Relaxed surfaces of Ca7Bi3O2 (Cmmm)

Miller indices refer to the conventional cell with roughly a = 4.8 Å, b = 27.1 Å, c = 4.7 Å. A slab's termination, or an adsorbate's site, needn't be the most stable one. Unless it was free, the lattice is the bulk crystal's, which may come from another functional.

A (010) slab (3 Bi, 7 Ca and 2 O atoms), relaxed in RPBE:
12
Lattice="4.6457 0 0 0 4.8125 0 0 0 25.4259" pbc="T T F"
Ca 0 0 7.081
Bi 2.323 2.406 7.553
Ca 2.323 0 10.024
Ca 0 2.406 10.078
O 0 0 10.301
Ca 0 0 12.713
Bi 2.323 2.406 12.713
O 0 0 15.125
Ca 0 2.406 15.348
Ca 2.323 0 15.401
Bi 2.323 2.406 17.873
Ca 0 0 18.345

A (010) slab with N added as an adsorbate (6 Bi, 14 Ca, 1 N and 4 O atoms), relaxed in RPBE with the first 14 atoms held:
25
Lattice="4.6457 4.8125 0 -4.6457 4.8125 0 0 0 25.4259" pbc="T T F"
Ca 0 0 5.831
Ca 0 4.813 5.831
Bi -2.323 2.406 6.303
Bi 2.323 2.406 6.303
Ca 0 2.406 8.828
Ca -2.323 4.813 8.774
Ca 2.323 4.813 8.774
Ca 0 7.219 8.828
O 0 0 9.051
O 0 4.813 9.051
Ca 0 0 11.463
Bi -2.323 2.406 11.463
Bi 2.323 2.406 11.463
Ca 0 4.813 11.463
O -4.643 4.813 13.762
O -0.005 4.813 13.76
Ca 0 2.405 14.174
Ca -2.323 4.813 14.163
Ca 0 7.22 14.174
Ca 2.321 4.813 14.308
Bi -2.324 2.69 16.638
N 2.321 4.813 16.557
Bi -2.324 6.935 16.638
Ca 0.267 4.813 17.321
Ca 4.376 4.813 17.319

A (010) slab with N added as an adsorbate (6 Bi, 14 Ca, 1 N and 4 O atoms), relaxed in RPBE with the first 14 atoms held:
25
Lattice="4.6457 4.8125 0 -4.6457 4.8125 0 0 0 25.4259" pbc="T T F"
Ca 0 0 5.831
Ca 0 4.813 5.831
Bi -2.323 2.406 6.303
Bi 2.323 2.406 6.303
Ca 0 2.406 8.828
Ca -2.323 4.813 8.774
Ca 2.323 4.813 8.774
Ca 0 7.219 8.828
O 0 0 9.051
O 0 4.813 9.051
Ca 0 0 11.463
Bi -2.323 2.406 11.463
Bi 2.323 2.406 11.463
Ca 0 4.813 11.463
O -4.601 4.808 13.817
O -0.044 4.808 13.817
Ca 2.323 5.116 14.059
Ca -2.323 4.423 14.189
Ca 0.457 2.396 14.297
Ca -0.457 7.208 14.297
N 2.323 3.483 15.611
Bi -2.323 2.41 16.681
Ca 0.515 4.445 16.908
Ca 4.131 4.445 16.908
Bi -2.323 6.368 16.989

A (010) slab (6 Bi, 14 Ca and 4 O atoms), relaxed in RPBE with the first 14 atoms held:
24
Lattice="4.6457 4.8125 0 -4.6457 4.8125 0 0 0 25.4259" pbc="T T F"
Ca 0 0 5.831
Ca 0 4.813 5.831
Bi -2.323 2.406 6.303
Bi 2.323 2.406 6.303
Ca 0 2.406 8.828
Ca -2.323 4.813 8.774
Ca 2.323 4.813 8.774
Ca 0 7.219 8.828
O 0 0 9.051
O 0 4.813 9.051
Ca 0 0 11.463
Bi -2.323 2.406 11.463
Bi 2.323 2.406 11.463
Ca 0 4.813 11.463
O -4.643 4.813 13.858
O -0.001 4.813 13.858
Ca -0.001 2.407 14.099
Ca -0.001 7.218 14.099
Ca -2.321 4.813 14.152
Ca 2.324 4.813 14.154
Bi -2.323 2.407 16.628
Bi 2.323 2.406 16.628
Ca -4.64 4.813 17.154
Ca -0.006 4.813 17.154

A (010) slab with H added as an adsorbate (6 Bi, 14 Ca, 1 H and 4 O atoms), relaxed in RPBE with the first 14 atoms held:
25
Lattice="4.6457 4.8125 0 -4.6457 4.8125 0 0 0 25.4259" pbc="T T F"
Ca 0 0 5.831
Ca 0 4.813 5.831
Bi -2.323 2.406 6.303
Bi 2.323 2.406 6.303
Ca 0 2.406 8.828
Ca -2.323 4.813 8.774
Ca 2.323 4.813 8.774
Ca 0 7.219 8.828
O 0 0 9.051
O 0 4.813 9.051
Ca 0 0 11.463
Bi -2.323 2.406 11.463
Bi 2.323 2.406 11.463
Ca 0 4.813 11.463
O -4.631 4.813 13.777
O -0.015 4.813 13.777
Ca 0 2.406 14.169
Ca -2.323 4.813 14.184
Ca 2.323 4.813 14.218
Ca 0 7.219 14.169
Bi 2.323 2.544 16.532
Bi 2.323 7.081 16.532
Ca -4.155 4.813 17.579
Ca -0.491 4.813 17.579
H -2.323 4.813 18.857

A (010) slab with H added as an adsorbate (6 Bi, 14 Ca, 1 H and 4 O atoms), relaxed in RPBE with the first 14 atoms held:
25
Lattice="4.6457 4.8125 0 -4.6457 4.8125 0 0 0 25.4259" pbc="T T F"
Ca 0 0 5.831
Ca 0 4.813 5.831
Bi -2.323 2.406 6.303
Bi 2.323 2.406 6.303
Ca 0 2.406 8.828
Ca -2.323 4.813 8.774
Ca 2.323 4.813 8.774
Ca 0 7.219 8.828
O 0 0 9.051
O 0 4.813 9.051
Ca 0 0 11.463
Bi -2.323 2.406 11.463
Bi 2.323 2.406 11.463
Ca 0 4.813 11.463
O 0.001 0.001 13.766
O -0.002 4.812 13.832
Ca 0.001 2.396 14.14
Ca 0 7.23 14.14
Ca -2.342 4.815 14.218
Ca 2.341 4.815 14.223
Bi 2.323 2.417 16.52
Bi 2.318 7.212 16.521
Ca -0.036 4.805 17.263
Ca -4.62 4.824 17.599
H -4.294 4.874 19.577

A (010) slab with OH added as an adsorbate (6 Bi, 14 Ca, 1 H and 5 O atoms), relaxed in RPBE with the first 14 atoms held:
26
Lattice="4.6457 4.8125 0 -4.6457 4.8125 0 0 0 25.4259" pbc="T T F"
Ca 0 0 5.831
Ca 0 4.813 5.831
Bi -2.323 2.406 6.303
Bi 2.323 2.406 6.303
Ca 0 2.406 8.828
Ca -2.323 4.813 8.774
Ca 2.323 4.813 8.774
Ca 0 7.219 8.828
O 0 0 9.051
O 0 4.813 9.051
Ca 0 0 11.463
Bi -2.323 2.406 11.463
Bi 2.323 2.406 11.463
Ca 0 4.813 11.463
O 0.017 4.813 13.767
O 4.629 4.813 13.77
Ca -0.001 2.405 14.185
Ca -2.321 4.818 14.213
Ca 2.323 4.81 14.2
Ca 0.004 7.216 14.184
Bi -2.319 2.564 16.533
Bi -2.319 7.056 16.533
Ca 0.541 4.779 17.64
Ca 4.155 4.776 17.616
O 2.357 4.851 19.033
H 2.362 5.65 19.588

A (010) slab with OH added as an adsorbate (6 Bi, 14 Ca, 1 H and 5 O atoms), relaxed in RPBE with the first 14 atoms held:
26
Lattice="4.6457 4.8125 0 -4.6457 4.8125 0 0 0 25.4259" pbc="T T F"
Ca 0 0 5.831
Ca 0 4.813 5.831
Bi -2.323 2.406 6.303
Bi 2.323 2.406 6.303
Ca 0 2.406 8.828
Ca -2.323 4.813 8.774
Ca 2.323 4.813 8.774
Ca 0 7.219 8.828
O 0 0 9.051
O 0 4.813 9.051
Ca 0 0 11.463
Bi -2.323 2.406 11.463
Bi 2.323 2.406 11.463
Ca 0 4.813 11.463
O 0 0.002 13.761
O 0 4.813 13.846
Ca 0 2.396 14.141
Ca 0 7.233 14.141
Ca -2.345 4.815 14.222
Ca 2.346 4.815 14.222
Bi -2.326 2.41 16.516
Bi 2.327 2.411 16.516
Ca -0.001 4.809 17.177
Ca 0.004 0.018 17.685
O 0.021 0.084 19.687
H 0.028 0.126 20.649
